Relaxed structures from a DFT study of these cases, among others:
- a parallel bilayer of PtS2 on GaS in AbbA BcA stacking; sites lettered from the bottom, anions in capitals, strained to a common lattice
- a parallel bilayer of PtS2 on GaS in AbbA CaB stacking; sites lettered from the bottom, anions in capitals, strained to a common lattice
- a parallel bilayer of PtS2 on GaS midway between AbbA BcA and AbbA CaB stacking; sites lettered from the bottom, anions in capitals, strained to a common lattice
- a parallel bilayer of PtS2 on GaS in AbbA AbC stacking; sites lettered from the bottom, anions in capitals, strained to a common lattice
- a parallel bilayer of PtS2 on GaS sliding from AbbA BcA to AbbA CaB stacking; sites lettered from the bottom, anions in capitals, strained to a common lattice
- a parallel bilayer of PtS2 on GaS with its upper layer shifted 1/6 of the cell's long diagonal from AbbA AbC stacking; sites lettered from the bottom, anions in capitals, strained to a common lattice
- a parallel bilayer of PtS2 on GaS with its upper layer shifted 5/12 of the cell's long diagonal from AbbA AbC stacking; sites lettered from the bottom, anions in capitals, strained to a common lattice
- a parallel bilayer of PtS2 on GaS with its upper layer shifted 7/12 of the cell's long diagonal from AbbA AbC stacking; sites lettered from the bottom, anions in capitals, strained to a common lattice

They can include metastable forms, forms that only their symmetry keeps from distorting, and reference structures, such as a clean host or a free molecule. Many lattices were held, and may come from another functional.

A free-standing sheet (1 Pt and 2 S atoms), relaxed in r2SCAN+rVV10:
3
Lattice="3.0333 -1.7636 0 3.0333 1.7636 0 0 0 17" pbc="T T F"
S 6.062 0 7.246
Pt 2.022 0 8.5
S 4.049 0 9.754

A free-standing sheet (2 Ga and 2 S atoms), relaxed in r2SCAN+rVV10:
4
Lattice="3.0757 -1.7758 0 3.0757 1.7758 0 0 0 19" pbc="T T F"
S 0 0 7.193
Ga 2.05 0 8.282
Ga 2.05 0 10.718
S 0 0 11.807

A free-standing sheet (1 Pt and 2 S atoms), relaxed in r2SCAN+rVV10:
3
Lattice="3.0757 -1.7758 0 3.0757 1.7758 0 0 0 17" pbc="T T F"
S 0 0 7.266
Pt 2.05 0 8.5
S 4.101 0 9.734

A free-standing sheet (2 Ga, 1 Pt and 4 S atoms), relaxed in r2SCAN+rVV10:
7
Lattice="3.0757 -1.7758 0 3.0757 1.7758 0 0 0 25" pbc="T T F"
S 0 0 7.085
Ga 2.05 0 8.173
Ga 2.05 0 10.61
S 0 0 11.699
S 0 0 15.477
Pt 2.05 0 16.712
S 4.101 0 17.946

A free-standing sheet (2 Ga, 1 Pt and 4 S atoms), relaxed in r2SCAN+rVV10 with the layers' lateral shift held:
7
Lattice="3.0757 -1.7758 0 3.0757 1.7758 0 0 0 25" pbc="T T F"
S 0.013 0 7.222
Ga 2.064 0 8.31
Ga 2.039 0 10.748
S 6.136 0 11.836
S 1.028 0 15.321
Pt 3.074 0 16.554
S 5.125 0 17.789

A free-standing sheet (2 Ga, 1 Pt and 4 S atoms), relaxed in r2SCAN+rVV10:
7
Lattice="3.0757 -1.7758 0 3.0757 1.7758 0 0 0 25" pbc="T T F"
S 0 0 7.442
Ga 2.05 0 8.53
Ga 2.05 0 10.967
S 0 0 12.054
S 2.05 0 15.114
Pt 4.101 0 16.343
S 0 0 17.58

A free-standing sheet (2 Ga, 1 Pt and 4 S atoms), relaxed in r2SCAN+rVV10 with the layers' lateral shift held:
7
Lattice="3.0757 -1.7758 0 3.0757 1.7758 0 0 0 25" pbc="T T F"
S 6.144 0 7.399
Ga 2.043 0 8.488
Ga 2.058 0 10.925
S 0.008 0 12.012
S 2.561 0 15.147
Pt 4.615 0 16.378
S 0.513 0 17.614

A free-standing sheet (2 Ga, 1 Pt and 4 S atoms), relaxed in r2SCAN+rVV10 with the layers' lateral shift held:
7
Lattice="3.0757 -1.7758 0 3.0757 1.7758 0 0 0 25" pbc="T T F"
S 6.149 0 7.368
Ga 2.048 0 8.457
Ga 2.053 0 10.894
S 0.001 0 11.981
S 3.075 0 15.18
Pt 5.127 0 16.412
S 1.025 0 17.648

A free-standing sheet (2 Ga, 1 Pt and 4 S atoms), relaxed in r2SCAN+rVV10 with the layers' lateral shift held:
7
Lattice="3.0757 -1.7758 0 3.0757 1.7758 0 0 0 25" pbc="T T F"
S 0.005 0 7.391
Ga 2.055 0 8.48
Ga 2.047 0 10.917
S 6.145 0 12.004
S 3.589 0 15.156
Pt 5.639 0 16.389
S 1.537 0 17.624

A free-standing sheet (2 Ga, 1 Pt and 4 S atoms), relaxed in r2SCAN+rVV10:
7
Lattice="3.0757 -1.7758 0 3.0757 1.7758 0 0 0 25" pbc="T T F"
S 0 0 7.43
Ga 2.05 0 8.519
Ga 2.05 0 10.956
S 0 0 12.043
S 4.101 0 15.127
Pt 0 0 16.359
S 2.05 0 17.595

A free-standing sheet (2 Ga, 1 Pt and 4 S atoms), relaxed in r2SCAN+rVV10 with the layers' lateral shift held:
7
Lattice="3.0757 -1.7758 0 3.0757 1.7758 0 0 0 25" pbc="T T F"
S 6.14 0 7.221
Ga 2.039 0 8.31
Ga 2.06 0 10.747
S 0.014 0 11.836
S 5.124 0 15.321
Pt 1.026 0 16.555
S 3.077 0 17.789

A free-standing sheet (1 Pt and 2 S atoms), relaxed in rev-vdW-DF2:
3
Lattice="3.0499 -1.7733 0 3.0499 1.7733 0 0 0 17" pbc="T T F"
S 6.095 0 7.244
Pt 2.033 0 8.5
S 4.071 0 9.756

A free-standing sheet (2 Ga and 2 S atoms), relaxed in rev-vdW-DF2:
4
Lattice="3.0941 -1.7864 0 3.0941 1.7864 0 0 0 19" pbc="T T F"
S 0 0 7.168
Ga 2.063 0 8.274
Ga 2.063 0 10.726
S 0 0 11.832

A free-standing sheet (1 Pt and 2 S atoms), relaxed in rev-vdW-DF2:
3
Lattice="3.0941 -1.7864 0 3.0941 1.7864 0 0 0 17" pbc="T T F"
S 0 0 7.266
Pt 2.063 0 8.5
S 4.126 0 9.734

A free-standing sheet (2 Ga, 1 Pt and 4 S atoms), relaxed in rev-vdW-DF2:
7
Lattice="3.0941 -1.7864 0 3.0941 1.7864 0 0 0 25" pbc="T T F"
S 0 0 7.099
Ga 2.063 0 8.205
Ga 2.063 0 10.657
S 0 0 11.765
S 0 0 15.449
Pt 2.063 0 16.684
S 4.126 0 17.919

A free-standing sheet (2 Ga, 1 Pt and 4 S atoms), relaxed in rev-vdW-DF2 with the layers' lateral shift held:
7
Lattice="3.0941 -1.7864 0 3.0941 1.7864 0 0 0 25" pbc="T T F"
S 0.015 0 7.23
Ga 2.077 0 8.336
Ga 2.05 0 10.789
S 6.171 0 11.896
S 1.034 0 15.3
Pt 3.092 0 16.533
S 5.156 0 17.769

A free-standing sheet (2 Ga, 1 Pt and 4 S atoms), relaxed in rev-vdW-DF2:
7
Lattice="3.0941 -1.7864 0 3.0941 1.7864 0 0 0 25" pbc="T T F"
S 0 0 7.457
Ga 2.063 0 8.563
Ga 2.063 0 11.016
S 0 0 12.122
S 2.063 0 15.085
Pt 4.126 0 16.313
S 0 0 17.551

A free-standing sheet (2 Ga, 1 Pt and 4 S atoms), relaxed in rev-vdW-DF2 with the layers' lateral shift held:
7
Lattice="3.0941 -1.7864 0 3.0941 1.7864 0 0 0 25" pbc="T T F"
S 6.179 0 7.413
Ga 2.054 0 8.519
Ga 2.071 0 10.972
S 0.01 0 12.078
S 2.576 0 15.121
Pt 4.643 0 16.351
S 0.516 0 17.588

A free-standing sheet (2 Ga, 1 Pt and 4 S atoms), relaxed in rev-vdW-DF2 with the layers' lateral shift held:
7
Lattice="3.0941 -1.7864 0 3.0941 1.7864 0 0 0 25" pbc="T T F"
S 6.186 0 7.38
Ga 2.06 0 8.486
Ga 2.066 0 10.939
S 0.002 0 12.046
S 3.093 0 15.156
Pt 5.158 0 16.388
S 1.031 0 17.624

A free-standing sheet (2 Ga, 1 Pt and 4 S atoms), relaxed in rev-vdW-DF2 with the layers' lateral shift held:
7
Lattice="3.0941 -1.7864 0 3.0941 1.7864 0 0 0 25" pbc="T T F"
S 0.004 0 7.399
Ga 2.067 0 8.505
Ga 2.06 0 10.958
S 6.182 0 12.065
S 3.611 0 15.137
Pt 5.673 0 16.37
S 1.546 0 17.606

A free-standing sheet (2 Ga, 1 Pt and 4 S atoms), relaxed in rev-vdW-DF2:
7
Lattice="3.0941 -1.7864 0 3.0941 1.7864 0 0 0 25" pbc="T T F"
S 0 0 7.44
Ga 2.063 0 8.546
Ga 2.063 0 10.999
S 0 0 12.105
S 4.126 0 15.105
Pt 0 0 16.338
S 2.063 0 17.574

A free-standing sheet (2 Ga, 1 Pt and 4 S atoms), relaxed in rev-vdW-DF2 with the layers' lateral shift held:
7
Lattice="3.0941 -1.7864 0 3.0941 1.7864 0 0 0 25" pbc="T T F"
S 6.175 0 7.229
Ga 2.05 0 8.335
Ga 2.074 0 10.788
S 0.016 0 11.895
S 5.154 0 15.301
Pt 1.033 0 16.535
S 3.096 0 17.77

A free-standing sheet (1 Pt and 2 S atoms), relaxed in optB86b-vdW:
3
Lattice="3.0476 -1.7719 0 3.0476 1.7719 0 0 0 17" pbc="T T F"
S 6.091 0 7.243
Pt 2.032 0 8.5
S 4.068 0 9.757

A free-standing sheet (2 Ga and 2 S atoms), relaxed in optB86b-vdW:
4
Lattice="3.0895 -1.7837 0 3.0895 1.7837 0 0 0 19" pbc="T T F"
S 0 0 7.169
Ga 2.06 0 8.276
Ga 2.06 0 10.724
S 0 0 11.831

A free-standing sheet (1 Pt and 2 S atoms), relaxed in optB86b-vdW:
3
Lattice="3.0895 -1.7837 0 3.0895 1.7837 0 0 0 17" pbc="T T F"
S 0 0 7.263
Pt 2.06 0 8.5
S 4.119 0 9.737

A free-standing sheet (2 Ga, 1 Pt and 4 S atoms), relaxed in optB86b-vdW:
7
Lattice="3.0895 -1.7837 0 3.0895 1.7837 0 0 0 25" pbc="T T F"
S 0 0 7.1
Ga 2.06 0 8.207
Ga 2.06 0 10.656
S 0 0 11.765
S 0 0 15.443
Pt 2.06 0 16.68
S 4.119 0 17.917

A free-standing sheet (2 Ga, 1 Pt and 4 S atoms), relaxed in optB86b-vdW with the layers' lateral shift held:
7
Lattice="3.0895 -1.7837 0 3.0895 1.7837 0 0 0 25" pbc="T T F"
S 0.016 0 7.228
Ga 2.075 0 8.335
Ga 2.046 0 10.784
S 6.162 0 11.892
S 1.033 0 15.298
Pt 3.088 0 16.534
S 5.148 0 17.772

A free-standing sheet (2 Ga, 1 Pt and 4 S atoms), relaxed in optB86b-vdW:
7
Lattice="3.0895 -1.7837 0 3.0895 1.7837 0 0 0 25" pbc="T T F"
S 0 0 7.453
Ga 2.06 0 8.56
Ga 2.06 0 11.009
S 0 0 12.116
S 2.06 0 15.085
Pt 4.119 0 16.316
S 0 0 17.557

A free-standing sheet (2 Ga, 1 Pt and 4 S atoms), relaxed in optB86b-vdW with the layers' lateral shift held:
7
Lattice="3.0895 -1.7837 0 3.0895 1.7837 0 0 0 25" pbc="T T F"
S 6.17 0 7.408
Ga 2.051 0 8.516
Ga 2.068 0 10.965
S 0.01 0 12.072
S 2.573 0 15.121
Pt 4.636 0 16.354
S 0.515 0 17.593

A free-standing sheet (2 Ga, 1 Pt and 4 S atoms), relaxed in optB86b-vdW with the layers' lateral shift held:
7
Lattice="3.0895 -1.7837 0 3.0895 1.7837 0 0 0 25" pbc="T T F"
S 6.176 0 7.376
Ga 2.057 0 8.484
Ga 2.063 0 10.933
S 0.002 0 12.04
S 3.089 0 15.155
Pt 5.15 0 16.39
S 1.029 0 17.629

A free-standing sheet (2 Ga, 1 Pt and 4 S atoms), relaxed in optB86b-vdW with the layers' lateral shift held:
7
Lattice="3.0895 -1.7837 0 3.0895 1.7837 0 0 0 25" pbc="T T F"
S 0.004 0 7.396
Ga 2.064 0 8.504
Ga 2.057 0 10.953
S 6.173 0 12.06
S 3.605 0 15.136
Pt 5.664 0 16.371
S 1.544 0 17.609

A free-standing sheet (2 Ga, 1 Pt and 4 S atoms), relaxed in optB86b-vdW:
7
Lattice="3.0895 -1.7837 0 3.0895 1.7837 0 0 0 25" pbc="T T F"
S 0 0 7.436
Ga 2.06 0 8.543
Ga 2.06 0 10.992
S 0 0 12.099
S 4.119 0 15.105
Pt 0 0 16.34
S 2.06 0 17.579

A free-standing sheet (2 Ga, 1 Pt and 4 S atoms), relaxed in optB86b-vdW with the layers' lateral shift held:
7
Lattice="3.0895 -1.7837 0 3.0895 1.7837 0 0 0 25" pbc="T T F"
S 6.165 0 7.227
Ga 2.046 0 8.335
Ga 2.071 0 10.784
S 0.016 0 11.892
S 5.146 0 15.298
Pt 1.031 0 16.534
S 3.091 0 17.772

A free-standing sheet (1 Pt and 2 S atoms), relaxed in LDA:
3
Lattice="3.0259 -1.7593 0 3.0259 1.7593 0 0 0 17" pbc="T T F"
S 6.047 0 7.277
Pt 2.017 0 8.5
S 4.039 0 9.723

A free-standing sheet (2 Ga and 2 S atoms), relaxed in LDA:
4
Lattice="3.0531 -1.7627 0 3.0531 1.7627 0 0 0 19" pbc="T T F"
S 0 0 7.21
Ga 2.035 0 8.296
Ga 2.035 0 10.704
S 0 0 11.79

A free-standing sheet (1 Pt and 2 S atoms), relaxed in LDA:
3
Lattice="3.0531 -1.7627 0 3.0531 1.7627 0 0 0 17" pbc="T T F"
S 0 0 7.289
Pt 2.035 0 8.5
S 4.071 0 9.711

A free-standing sheet (2 Ga, 1 Pt and 4 S atoms), relaxed in LDA:
7
Lattice="3.0531 -1.7627 0 3.0531 1.7627 0 0 0 25" pbc="T T F"
S 0 0 7.164
Ga 2.035 0 8.25
Ga 2.035 0 10.66
S 0 0 11.748
S 0 0 15.429
Pt 2.035 0 16.641
S 4.071 0 17.853

A free-standing sheet (2 Ga, 1 Pt and 4 S atoms), relaxed in LDA with the layers' lateral shift held:
7
Lattice="3.0531 -1.7627 0 3.0531 1.7627 0 0 0 25" pbc="T T F"
S 0.011 0 7.311
Ga 2.046 0 8.397
Ga 2.026 0 10.807
S 6.094 0 11.894
S 1.02 0 15.258
Pt 3.051 0 16.469
S 5.088 0 17.682

A free-standing sheet (2 Ga, 1 Pt and 4 S atoms), relaxed in LDA:
7
Lattice="3.0531 -1.7627 0 3.0531 1.7627 0 0 0 25" pbc="T T F"
S 0 0 7.582
Ga 2.035 0 8.668
Ga 2.035 0 11.078
S 0 0 12.164
S 2.035 0 14.981
Pt 4.071 0 16.187
S 0 0 17.404

A free-standing sheet (2 Ga, 1 Pt and 4 S atoms), relaxed in LDA with the layers' lateral shift held:
7
Lattice="3.0531 -1.7627 0 3.0531 1.7627 0 0 0 25" pbc="T T F"
S 6.097 0 7.528
Ga 2.026 0 8.614
Ga 2.044 0 11.024
S 0.01 0 12.111
S 2.542 0 15.03
Pt 4.582 0 16.238
S 0.509 0 17.453

A free-standing sheet (2 Ga, 1 Pt and 4 S atoms), relaxed in LDA with the layers' lateral shift held:
7
Lattice="3.0531 -1.7627 0 3.0531 1.7627 0 0 0 25" pbc="T T F"
S 6.103 0 7.489
Ga 2.032 0 8.575
Ga 2.039 0 10.985
S 0.002 0 12.072
S 3.052 0 15.074
Pt 5.09 0 16.284
S 1.017 0 17.498

A free-standing sheet (2 Ga, 1 Pt and 4 S atoms), relaxed in LDA with the layers' lateral shift held:
7
Lattice="3.0531 -1.7627 0 3.0531 1.7627 0 0 0 25" pbc="T T F"
S 0.004 0 7.512
Ga 2.039 0 8.598
Ga 2.033 0 11.009
S 6.101 0 12.096
S 3.563 0 15.049
Pt 5.598 0 16.26
S 1.526 0 17.474

A free-standing sheet (2 Ga, 1 Pt and 4 S atoms), relaxed in LDA:
7
Lattice="3.0531 -1.7627 0 3.0531 1.7627 0 0 0 25" pbc="T T F"
S 0 0 7.555
Ga 2.035 0 8.641
Ga 2.035 0 11.051
S 0 0 12.139
S 4.071 0 15.013
Pt 0 0 16.225
S 2.035 0 17.439

A free-standing sheet (2 Ga, 1 Pt and 4 S atoms), relaxed in LDA with the layers' lateral shift held:
7
Lattice="3.0531 -1.7627 0 3.0531 1.7627 0 0 0 25" pbc="T T F"
S 6.097 0 7.31
Ga 2.027 0 8.396
Ga 2.043 0 10.806
S 0.011 0 11.893
S 5.087 0 15.259
Pt 1.019 0 16.471
S 3.054 0 17.684

A free-standing sheet (2 Ga, 1 Pt and 4 S atoms), relaxed in r2SCAN+rVV10 with the layers' lateral shift held:
7
Lattice="3.0757 -1.7758 0 3.0757 1.7758 0 0 0 25" pbc="T T F"
S 3.074 1.761 7.309
Ga 2.048 -0.015 8.397
Ga 2.053 0.012 10.834
S 3.077 -1.759 11.922
S 3.075 0.44 15.241
Pt 5.127 0.446 16.473
S 1.025 0.446 17.708
